Relaxed point defects in HfWC2 (R3m)

Each is one defect in a periodic cell, named by the atoms that it adds and removes. Nearby atoms may have rearranged, and its site needn't be the most stable one. Unless it was free, the lattice is the bulk crystal's, which may come from another functional.

Cu in place of one Hf atom (C54CuHf26W27), relaxed in r2SCAN:
108
Lattice="-3.111 3.5923 16.114 -7.7776 -4.4904 16.114 -1.5555 -0.8981 32.228" pbc="T T T"
C -3.122 -1.803 8.054
C -1.555 0.911 8.054
Hf -1.555 -0.898 9.439
C -4.689 -2.707 10.845
C -3.115 0.003 10.818
W -3.104 -1.792 12.106
W -1.556 0.89 12.106
C -4.661 -2.691 13.354
C -3.11 -0.001 13.354
Hf -6.222 -3.592 14.724
Hf -4.667 -0.898 14.73
Hf -1.556 -0.898 14.732
Hf -3.112 1.796 14.731
C -3.111 -1.796 16.109
C -1.556 0.898 16.109
Hf -4.667 -2.694 17.482
Hf -3.111 0 17.484
C -6.222 -3.592 18.87
C -4.667 -0.898 18.871
C -1.557 -0.899 18.869
C -3.112 1.797 18.872
W -7.779 -4.491 20.122
W -6.222 -1.796 20.117
W -3.112 -1.797 20.117
W -4.667 0.899 20.122
C -6.221 -3.592 21.512
C -4.667 -0.9 21.512
C -1.555 -0.898 21.507
C -3.109 1.795 21.514
W -7.775 -4.489 22.905
W -6.216 -1.8 22.897
W -3.117 -1.8 22.897
W -4.667 0.896 22.905
C -7.797 -0.887 24.143
C -1.537 -0.887 24.142
C -6.225 -3.594 24.165
C -4.666 -0.894 24.166
C -3.1 1.79 24.168
Hf -4.666 -2.694 25.557
Hf -7.809 -2.642 25.558
Hf -6.283 0.001 25.558
Hf -3.049 0.001 25.557
C -7.772 -4.487 26.932
C -6.232 -1.79 26.931
C -3.101 -1.79 26.931
C -4.666 0.893 26.932
C -9.332 -1.768 26.958
W -6.223 -3.593 28.21
W -7.783 -0.895 28.21
W -4.666 -0.897 28.21
W -1.55 -0.895 28.21
W -3.118 1.8 28.22
C -7.779 -4.491 29.468
C -9.333 -1.803 29.468
C -6.224 -1.795 29.465
C -3.11 -1.795 29.464
C -4.667 0.899 29.468
Hf -7.777 -2.694 30.845
Hf -4.667 -2.694 30.843
Hf -6.222 -0.001 30.844
Hf -3.111 -0.001 30.845
C -6.222 -3.592 32.222
C -7.778 -0.898 32.222
C -4.667 -0.899 32.222
C -1.556 -0.898 32.222
C -3.111 1.796 32.223
Hf -7.777 -4.49 33.598
Hf -9.333 -1.796 33.597
Hf -6.222 -1.796 33.597
Hf -3.111 -1.796 33.598
Hf -4.666 0.898 33.598
C -7.778 -2.693 34.983
C -4.666 -2.694 34.985
C -6.222 0 34.985
C -3.111 -0.001 34.986
W -9.333 -3.592 36.231
W -6.222 -3.592 36.232
W -7.778 -0.898 36.231
W -4.666 -0.899 36.236
C -7.778 -2.696 37.621
C -4.669 -2.696 37.628
C -6.224 0 37.626
C -3.111 0.003 37.628
W -9.325 -3.597 39.013
W -6.231 -3.597 39.014
W -7.778 -0.891 39.011
W -4.669 -0.897 39.019
C -7.778 -2.717 40.257
C -6.218 -0.002 40.28
Cu -7.776 -4.489 41.638
Hf -9.303 -1.849 41.672
Hf -6.251 -1.849 41.672
Hf -4.635 0.951 41.671
C -7.777 -0.909 43.045
C -9.308 -3.606 43.072
W -7.777 -2.7 44.324
W -6.221 -0.001 44.324
C -9.339 -3.589 45.582
C -7.778 -0.9 45.579
Hf -9.333 -1.796 46.959
C -7.778 -2.694 48.336
C -6.222 0 48.336
Hf -9.333 -3.593 49.711
Hf -7.778 -0.898 49.711
C -9.332 -1.797 51.097
W -10.889 -2.695 52.345
C -9.334 -1.796 53.735
W -10.889 -2.684 55.127

Cu in place of one W atom (C54CuHf27W26), relaxed in r2SCAN:
108
Lattice="-3.111 3.5923 16.114 -7.7776 -4.4904 16.114 -1.5555 -0.8981 32.228" pbc="T T T"
C 0 0 0.004
C -3.107 -1.794 8.046
C -1.616 0.932 8.033
Hf -1.554 -0.897 9.393
C -4.667 -2.694 10.814
C -3.105 -0.004 10.81
W -3.107 -1.794 12.083
W -1.554 0.897 12.084
C -4.667 -2.695 13.347
C -3.109 0.001 13.35
Hf -6.223 -3.593 14.742
Hf -4.668 -0.898 14.735
Hf -1.555 -0.897 14.734
Hf -3.111 1.798 14.743
C -3.111 -1.796 16.11
C -1.557 0.901 16.108
Hf -4.667 -2.695 17.489
Hf -3.111 0.001 17.489
C -6.226 -3.595 18.899
C -4.668 -0.897 18.862
C -1.554 -0.897 18.862
C -3.111 1.801 18.9
W -6.204 -1.79 20.117
W -3.111 -1.796 20.111
W -4.662 0.879 20.117
W -7.777 -4.49 20.256
C -6.113 -3.529 21.434
C -3.11 1.67 21.434
C -4.652 -0.906 21.503
C -1.568 -0.905 21.503
W -6.198 -1.792 22.906
W -3.111 -1.796 22.892
W -4.658 0.874 22.906
Cu -7.778 -4.491 23.095
C -6.163 -3.558 24.147
C -3.112 1.726 24.147
C -7.778 -0.903 24.16
C -4.667 -0.898 24.164
C -1.554 -0.897 24.164
Hf -7.778 -2.697 25.507
Hf -4.659 -2.69 25.574
Hf -6.226 0.002 25.55
Hf -3.111 -0.01 25.574
C -7.778 -4.491 26.909
C -9.327 -1.8 26.924
C -6.229 -1.8 26.924
C -3.111 -1.796 26.945
C -4.667 0.905 26.924
W -6.225 -3.594 28.199
W -7.778 -0.902 28.198
W -4.671 -0.895 28.205
W -1.551 -0.896 28.206
W -3.111 1.798 28.198
C -7.778 -4.491 29.46
C -9.333 -1.797 29.464
C -6.223 -1.797 29.463
C -3.11 -1.796 29.465
C -4.665 0.899 29.464
Hf -6.223 -0.001 30.849
Hf -7.779 -2.694 30.85
Hf -4.666 -2.694 30.852
Hf -3.11 -0.001 30.857
C -6.222 -3.592 32.218
C -7.781 -0.899 32.222
C -4.664 -0.899 32.222
C -3.109 1.794 32.222
Hf -7.778 -4.49 33.606
Hf -9.334 -1.795 33.627
Hf -6.222 -1.796 33.606
Hf -3.11 -1.796 33.628
Hf -4.666 0.898 33.603
C -7.776 -2.695 34.983
C -4.668 -2.695 34.984
C -6.222 -0.002 34.976
C -3.107 -0.003 35.014
W -9.337 -3.611 36.231
W -6.222 -3.592 36.221
W -7.763 -0.885 36.231
W -4.681 -0.885 36.231
C -3.219 0.064 37.548
C -7.778 -2.693 37.641
C -4.664 -2.693 37.642
C -6.222 0.016 37.617
W -9.34 -3.616 39.02
W -6.222 -3.592 39.013
W -7.761 -0.879 39.02
W -4.683 -0.879 39.02
C -7.782 -2.692 40.274
C -6.222 -0.001 40.278
Hf -9.335 -1.795 41.621
Hf -7.774 -4.488 41.664
Hf -6.222 -1.8 41.664
Hf -4.675 0.903 41.688
C -9.333 -3.585 43.038
C -7.784 -0.902 43.038
W -7.781 -2.692 44.312
W -6.222 -0.005 44.319
C -9.334 -3.592 45.578
C -7.779 -0.898 45.577
Hf -9.334 -1.797 46.964
C -7.78 -2.697 48.336
C -6.221 0.003 48.336
Hf -9.333 -3.593 49.741
Hf -7.777 -0.898 49.72
C -9.333 -1.794 51.097
W -10.907 -2.688 52.345
C -9.332 -1.798 53.755
W -10.912 -2.688 55.134

Cu in place of one C atom (C53CuHf27W27), relaxed in r2SCAN:
108
Lattice="-3.111 3.5923 16.114 -7.7776 -4.4904 16.114 -1.5555 -0.8981 32.228" pbc="T T T"
C -3.108 -1.795 8.072
C -1.576 0.909 8.069
Hf -1.553 -0.896 9.45
C -4.664 -2.693 10.826
C -3.109 0.002 10.826
W -3.108 -1.795 12.102
W -1.55 0.9 12.096
C -4.666 -2.694 13.356
C -3.107 0.001 13.356
Hf -6.22 -3.591 14.741
Hf -4.665 -0.898 14.736
Hf -1.553 -0.897 14.743
Hf -3.108 1.798 14.735
C -7.772 -4.487 16.114
C -6.22 -1.799 16.114
C -3.119 -1.801 16.109
Hf -4.667 -2.695 17.506
Hf -3.108 0.001 17.48
C -4.641 -0.88 18.85
C -1.553 -0.897 18.88
C -3.112 1.769 18.85
C -6.22 -3.591 19.071
W -7.926 -4.576 20.083
W -3.096 -1.788 20.119
W -6.22 -1.62 20.083
W -4.661 0.898 20.111
Cu -6.219 -3.591 21.46
C -1.553 -0.897 21.517
C -4.663 -0.846 21.517
C -3.152 1.772 21.517
W -7.895 -4.558 22.928
W -3.099 -1.789 22.9
W -6.22 -1.656 22.929
W -4.664 0.899 22.911
C -6.22 -3.591 24.046
C -7.795 -0.882 24.183
C -4.645 -0.882 24.183
C -1.553 -0.897 24.159
C -3.112 1.773 24.183
Hf -7.768 -2.697 25.524
Hf -4.672 -2.697 25.524
Hf -6.22 0.001 25.564
Hf -3.108 0.001 25.557
C -7.769 -4.486 26.928
C -9.32 -1.801 26.934
C -6.22 -1.802 26.928
C -3.119 -1.801 26.934
C -4.664 0.899 26.94
W -6.221 -3.592 28.21
W -7.775 -0.9 28.21
W -4.665 -0.898 28.211
W -1.553 -0.897 28.209
W -3.107 1.8 28.21
C -7.776 -4.489 29.469
C -9.332 -1.793 29.469
C -6.222 -1.795 29.465
C -3.106 -1.793 29.465
C -4.664 0.901 29.47
Hf -7.776 -2.692 30.85
Hf -4.664 -2.693 30.848
Hf -3.108 0.002 30.849
Hf -6.221 0.001 30.85
C -9.331 -3.579 32.223
C -6.22 -3.591 32.212
C -7.779 -0.895 32.228
C -4.664 -0.896 32.212
Hf -7.776 -4.489 33.594
Hf -9.331 -1.791 33.619
Hf -6.218 -1.796 33.59
Hf -3.11 -1.796 33.59
Hf -4.664 0.9 33.594
C -7.772 -2.722 34.964
C -4.664 -2.693 34.968
C -6.193 0.013 34.965
C -3.135 0.013 34.964
W -9.331 -3.606 36.233
W -6.223 -3.593 36.225
W -7.624 -0.984 36.197
W -4.664 -0.893 36.225
C -7.731 -2.719 37.631
C -4.664 -2.693 37.636
C -6.175 -0.023 37.631
C -3.153 -0.023 37.631
W -9.331 -3.602 39.015
W -6.22 -3.591 39.025
W -7.655 -0.967 39.043
W -4.664 -0.896 39.025
C -7.772 -2.717 40.297
C -6.197 0.011 40.297
Hf -9.331 -1.786 41.638
Hf -7.776 -4.489 41.671
Hf -6.22 -1.795 41.678
Hf -4.664 0.9 41.671
C -9.331 -3.578 43.048
C -7.782 -0.893 43.042
W -7.778 -2.692 44.324
W -6.222 0.001 44.325
C -9.33 -3.593 45.583
C -7.777 -0.899 45.579
Hf -9.33 -1.796 46.964
C -10.876 -2.699 48.337
C -6.219 0.001 48.326
Hf -9.328 -3.593 49.733
Hf -7.775 -0.895 49.704
C -9.354 -1.778 51.078
W -10.899 -2.685 52.347
C -9.331 -1.744 53.745
W -10.895 -2.688 55.129
